Relaxed structures: R-3m BaSiF6(10-10) on P21 HfZrO4(001) [ferroelectric hafnia (100)]

1 cell of BaSiF6(10-10) on 2 of HfZrO4(001), with [0001] along [110]; the film is strained by +2.9% and +0.1% in the plane and −0.5% along its normal. The learned potential PET-MAD placed the film on the substrate, for up to three pairs of terminations. DFT then relaxed up to 6 Å on each side of the interface, with the rest of the substrate held and the rest of the film rigid, and the same atoms of each slab alone.

The interface (9 Ba, 54 F, 16 Hf, 64 O, 9 Si and 16 Zr atoms), relaxed in r2SCAN+rVV10:
168
Lattice="5.0394 5.0603 0 -5.0394 5.0603 0 0 0 53.76" pbc="T T F"
O 0.007 1.216 6.655
O 0.007 6.276 6.655
O -2.554 3.902 6.845
O 2.485 3.902 6.845
Hf 1.207 2.496 7.585
Hf 1.207 7.556 7.585
Hf -1.23 5.092 7.767
Hf 3.81 5.092 7.767
O -2.33 6.633 8.451
O 2.71 6.633 8.451
O 0.101 3.769 8.692
O 0.101 8.83 8.692
O 0.096 1.246 9.238
O 0.096 6.306 9.238
O -2.263 4.206 9.58
O 2.776 4.206 9.58
Zr -1.208 2.51 10.195
Zr -1.208 7.57 10.195
Zr -3.85 5.065 10.486
Zr 1.189 5.065 10.486
O -2.867 6.83 11.076
O 2.172 6.829 11.076
O -0.178 3.786 11.51
O -0.178 8.846 11.51
O -0.197 1.26 11.814
O -0.196 6.321 11.814
O -2.868 4.335 12.293
O 2.172 4.335 12.293
Hf 1.163 2.516 12.815
Hf 1.163 7.576 12.815
Hf -1.169 5.046 13.15
Hf 3.87 5.046 13.15
O -2.179 6.865 13.672
O 2.861 6.865 13.672
O 0.201 3.782 14.197
O 0.201 8.843 14.197
O 0.192 1.254 14.367
O 0.192 6.314 14.367
O -2.145 4.362 14.91
O 2.894 4.362 14.91
Zr -1.181 2.51 15.441
Zr -1.181 7.57 15.441
Zr -3.864 5.04 15.771
Zr 1.175 5.04 15.771
O -2.9 6.892 16.301
O 2.14 6.892 16.301
O -0.198 3.784 16.844
O -0.198 8.844 16.844
O -0.207 1.252 17.014
O -0.206 6.313 17.014
O -2.866 4.335 17.539
O 2.173 4.335 17.539
Hf 1.164 2.516 18.061
Hf 1.164 7.576 18.061
Hf -1.168 5.046 18.397
Hf 3.871 5.046 18.397
O -2.177 6.865 18.919
O 2.862 6.865 18.919
O 0.202 3.782 19.444
O 0.202 8.843 19.444
O 0.193 1.254 19.614
O 0.193 6.314 19.614
O -2.144 4.362 20.157
O 2.895 4.362 20.157
Zr -1.18 2.51 20.687
Zr -1.18 7.57 20.687
Zr -3.863 5.04 21.018
Zr 1.176 5.04 21.018
O -2.899 6.892 21.548
O 2.141 6.892 21.548
O -0.161 3.796 22.003
O -0.188 8.845 22.055
O -0.237 6.292 22.318
O -0.175 1.258 22.457
O -2.822 4.221 22.761
O 2.243 4.34 22.767
Hf 1.244 2.632 23.25
Hf 1.114 7.563 23.316
Hf -1.225 4.981 23.678
Hf 3.866 5.082 23.815
O -2.375 6.693 24.185
O 2.58 6.612 24.358
O -0.036 3.519 24.53
O 0.246 8.882 24.643
O 0.047 6.259 24.996
O 2.706 4.134 25.402
O -2.143 4.422 25.531
O -0.231 1.021 25.679
Zr -1.518 7.39 26.023
Zr 1.597 5.658 26.2
Zr -0.904 2.941 26.312
Zr -3.989 4.655 26.465
O 2.272 7.396 26.918
O -2.885 6.511 27.123
O 0.387 4.303 27.189
O -0.211 8.265 27.195
F 3.101 5.081 28.036
F -0.793 2.129 28.516
F -4.59 5.24 28.613
Ba 1.622 3.029 29.289
Si 4.026 5.695 29.336
F -2.384 4.161 29.999
F 2.586 6.174 30.014
F 3.959 4.19 30.081
F -0.144 1.288 30.628
F -0.096 4.761 30.581
F -1.746 6.441 30.568
Si -1.63 4.899 31.289
Ba 0.815 7.537 31.353
F -1.48 3.382 32.043
F 1.802 3.362 32.035
F -3.164 5.082 32.026
F -0.904 5.661 32.634
F 2.409 5.623 32.7
F -0.979 8.988 32.732
Ba 0.008 1.541 33.396
Si 2.508 4.08 33.396
F 0.972 4.251 34.075
F -2.442 7.582 34.082
F 0.944 7.596 34.076
F -1.825 3.06 34.761
F -3.448 4.787 34.756
F 3.24 4.772 34.764
Ba -0.848 5.76 35.445
Si 1.673 8.293 35.444
F 0.104 1.692 36.125
F 1.757 6.738 36.131
F 0.132 8.467 36.124
F -2.639 3.929 36.813
F 0.752 3.944 36.805
F -2.665 7.277 36.811
Si 0.833 2.389 37.493
Ba 3.352 4.917 37.494
F -0.708 2.564 38.173
F -4.122 5.895 38.181
F -0.735 5.909 38.174
F 1.56 3.086 38.862
F 1.535 6.434 38.86
F -0.088 8.161 38.854
Ba -2.528 4.074 39.543
Si -0.007 6.606 39.542
F 0.077 5.052 40.23
F 3.464 5.066 40.223
F -1.548 6.781 40.222
F -0.928 2.257 40.904
F -4.345 5.59 40.909
F 0.72 7.302 40.911
Ba 1.681 3.252 41.609
Si 4.195 5.763 41.589
F 2.659 5.928 42.277
F -0.742 9.276 42.285
F -2.502 4.066 42.41
F -0.229 4.68 42.943
F -1.94 6.356 42.915
F -0.112 1.415 42.958
Si -1.74 4.863 43.704
Ba 0.73 7.357 43.663
F 1.926 3.462 44.324
F -1.593 3.344 44.481
F -3.273 4.994 44.457
F -0.992 5.648 44.958
F 2.466 5.723 45.035
F -0.871 9.075 45.069
Ba 0.118 1.667 45.592
Si 2.592 4.162 45.776
F 1.04 4.282 46.38
F -2.352 7.679 46.418
F 3.336 4.926 47.071

The strained slab of R-3m BaSiF6(10-10) alone (9 Ba, 54 F and 9 Si atoms), relaxed in r2SCAN+rVV10:
72
Lattice="5.0394 5.0603 0 -5.0394 5.0603 0 0 0 33.6" pbc="T T F"
F 3.36 4.909 7.256
F -1.039 2.155 7.913
F -4.421 5.565 7.931
Si 4.107 5.671 8.543
Ba 1.541 3.104 8.706
F 2.539 5.812 9.265
F -0.794 9.171 9.282
F -2.393 4.189 9.353
F -0.111 4.835 9.842
F -1.79 6.49 9.831
F -0.255 1.308 9.992
Si -1.637 4.97 10.602
Ba 0.931 7.534 10.64
F 1.783 3.365 11.337
F -1.436 3.475 11.387
F -3.143 5.154 11.369
F -0.869 5.762 11.896
F 2.409 5.62 12.02
F -0.99 8.969 12.023
Ba -0.011 1.526 12.693
Si 2.513 4.072 12.707
F 0.973 4.247 13.383
F -2.441 7.578 13.39
F 0.946 7.592 13.384
F -1.823 3.056 14.07
F -3.446 4.783 14.064
F 3.241 4.768 14.072
Ba -0.846 5.756 14.753
Si 1.674 8.289 14.752
F 0.106 1.688 15.433
F 1.759 6.734 15.44
F 0.133 8.463 15.432
F -2.638 3.925 16.121
F 0.753 3.94 16.113
F -2.663 7.273 16.119
Si 0.834 2.385 16.801
Ba 3.353 4.913 16.802
F -0.707 2.56 17.481
F -4.12 5.891 17.489
F -0.734 5.905 17.482
F 1.562 3.081 18.17
F 1.536 6.43 18.168
F -0.086 8.157 18.163
Si -0.006 6.602 18.85
Ba -2.526 4.069 18.852
F 0.079 5.048 19.538
F 3.465 5.062 19.531
F -1.546 6.777 19.53
F -0.926 2.253 20.212
F -4.343 5.586 20.217
F 0.722 7.298 20.219
Ba 1.682 3.248 20.917
Si 4.197 5.759 20.897
F 2.661 5.924 21.585
F -0.74 9.272 21.593
F -2.5 4.062 21.718
F -1.939 6.352 22.223
F -0.11 1.411 22.266
F -0.227 4.676 22.251
Si -1.739 4.859 23.012
Ba 0.731 7.353 22.971
F 1.927 3.458 23.632
F -1.591 3.34 23.79
F -3.271 4.99 23.765
F -0.991 5.644 24.266
F 2.467 5.719 24.343
F -0.87 9.071 24.377
Ba 0.119 1.663 24.9
Si 2.594 4.158 25.085
F 1.041 4.278 25.688
F -2.35 7.675 25.726
F 3.338 4.921 26.379

The interface (9 Ba, 54 F, 16 Hf, 64 O, 9 Si and 16 Zr atoms), relaxed in r2SCAN+rVV10:
168
Lattice="5.0394 5.0603 0 -5.0394 5.0603 0 0 0 53.76" pbc="T T F"
O -0.033 1.251 6.599
O -0.033 6.311 6.599
O -2.488 3.938 6.773
O 2.551 3.938 6.773
Zr -1.22 2.526 7.556
Zr -1.22 7.587 7.556
Zr -3.819 5.111 7.707
Zr 1.22 5.111 7.707
O -2.753 6.674 8.409
O 2.286 6.674 8.409
O -0.081 3.786 8.68
O -0.081 8.847 8.68
O -0.124 1.265 9.203
O -0.124 6.325 9.203
O -2.727 4.186 9.527
O 2.312 4.186 9.527
Hf 1.201 2.529 10.134
Hf 1.201 7.589 10.134
Hf -1.18 5.081 10.452
Hf 3.86 5.081 10.452
O -2.212 6.807 11.028
O 2.828 6.807 11.028
O 0.189 3.791 11.437
O 0.189 8.852 11.437
O 0.182 1.266 11.754
O 0.182 6.327 11.754
O -2.145 4.362 12.24
O 2.894 4.362 12.24
Zr -1.181 2.51 12.771
Zr -1.181 7.57 12.771
Zr -3.864 5.04 13.101
Zr 1.175 5.04 13.101
O -2.9 6.892 13.631
O 2.14 6.892 13.631
O -0.198 3.784 14.174
O -0.198 8.844 14.174
O -0.207 1.252 14.344
O -0.206 6.313 14.344
O -2.866 4.335 14.869
O 2.173 4.335 14.869
Hf 1.164 2.516 15.391
Hf 1.164 7.576 15.391
Hf -1.168 5.046 15.727
Hf 3.871 5.046 15.727
O -2.177 6.865 16.249
O 2.862 6.865 16.249
O 0.202 3.782 16.774
O 0.202 8.843 16.774
O 0.193 1.254 16.944
O 0.193 6.314 16.944
O -2.144 4.362 17.487
O 2.895 4.362 17.487
Zr -1.18 2.51 18.017
Zr -1.18 7.57 18.017
Zr -3.863 5.04 18.348
Zr 1.176 5.04 18.348
O -2.899 6.892 18.878
O 2.141 6.892 18.878
O -0.196 3.784 19.421
O -0.196 8.844 19.421
O -0.205 1.252 19.591
O -0.205 6.313 19.591
O -2.865 4.335 20.116
O 2.174 4.335 20.116
Hf 1.165 2.516 20.638
Hf 1.165 7.576 20.638
Hf -1.167 5.046 20.974
Hf 3.872 5.046 20.974
O -2.176 6.865 21.496
O 2.863 6.865 21.496
O 0.199 3.793 21.975
O 0.193 8.853 21.964
O 0.172 1.257 22.271
O 0.185 6.313 22.271
O -2.169 4.324 22.728
O 2.878 4.324 22.749
Zr -1.188 2.537 23.297
Zr -1.18 7.587 23.28
Zr -3.848 5.045 23.596
Zr 1.216 5.073 23.617
O -2.83 6.834 24.178
O 2.236 6.802 24.199
O -0.107 3.794 24.542
O -0.08 8.79 24.501
O -0.117 1.177 25.099
O -0.125 6.273 25.104
O -2.769 4.248 25.379
O 2.271 4.225 25.495
Hf 1.31 2.465 25.984
Hf 1.077 7.774 25.99
Hf -1.096 4.882 26.234
Hf 3.658 5.28 26.383
O 2.53 6.829 26.894
O -0.17 3.31 27.001
O -2.363 6.447 27.019
O -0.156 8.894 27.193
F 0.307 5.614 27.974
F 2.677 4.903 28.46
F 1.058 3.437 29.17
Ba -1.324 7.576 29.348
Si 1.232 5.058 29.407
F 1.492 6.694 29.686
F -0.304 1.255 30.054
F -0.253 5.118 30.195
F -2.995 5.759 30.47
F 0.393 9.163 30.72
F 2.121 4.706 30.798
Si 0.576 0.621 31.322
Ba -1.901 3.144 31.364
F 0.816 2.206 31.931
F -1.055 7.26 32.068
F 4.178 5.589 32.219
F -3.614 5.015 32.643
F 1.222 6.746 32.715
F -0.397 5.008 32.777
Ba 2.24 4.062 33.439
Si -0.306 6.576 33.425
F -1.864 3.064 34.107
F -1.837 6.41 34.107
F -0.212 8.139 34.114
F 0.406 2.54 34.793
F 0.431 5.888 34.795
F 3.822 5.873 34.788
Si -1.136 2.368 35.475
Ba -3.656 4.9 35.477
F -1.051 3.922 36.163
F 2.335 3.908 36.156
F 2.363 7.253 36.156
F -0.409 1.671 36.844
F -2.057 6.717 36.837
F -0.434 8.444 36.842
Si 3.064 3.211 37.524
Ba 0.543 5.744 37.526
F 1.523 3.036 38.205
F -3.544 4.751 38.206
F 3.148 4.765 38.212
F -1.274 4.226 38.891
F -1.249 7.575 38.894
F 2.143 7.56 38.886
Ba -0.297 1.526 39.575
Si -2.816 4.054 39.573
F -2.731 5.609 40.261
F 0.655 5.594 40.255
F 0.683 8.94 40.254
F 1.303 3.343 40.935
F -2.088 3.358 40.943
F 2.925 5.07 40.94
Si 1.387 4.897 41.621
Ba -1.128 7.408 41.641
F -0.149 4.732 42.308
F 1.489 6.444 42.316
F -0.271 1.534 42.441
F 0.291 9.364 42.946
F 2.119 4.185 42.989
F -3.038 5.981 42.975
Si 0.49 0.737 43.735
Ba -2.079 3.303 43.694
F -0.883 7.198 44.356
F 0.638 2.256 44.513
F 3.997 5.667 44.488
F -3.801 5.012 44.989
F -0.343 4.937 45.066
F 1.359 6.646 45.1
Ba 2.348 3.933 45.624
Si -0.216 6.499 45.808
F -1.769 6.378 46.412
F -0.121 8.042 46.449
F 0.527 5.735 47.103
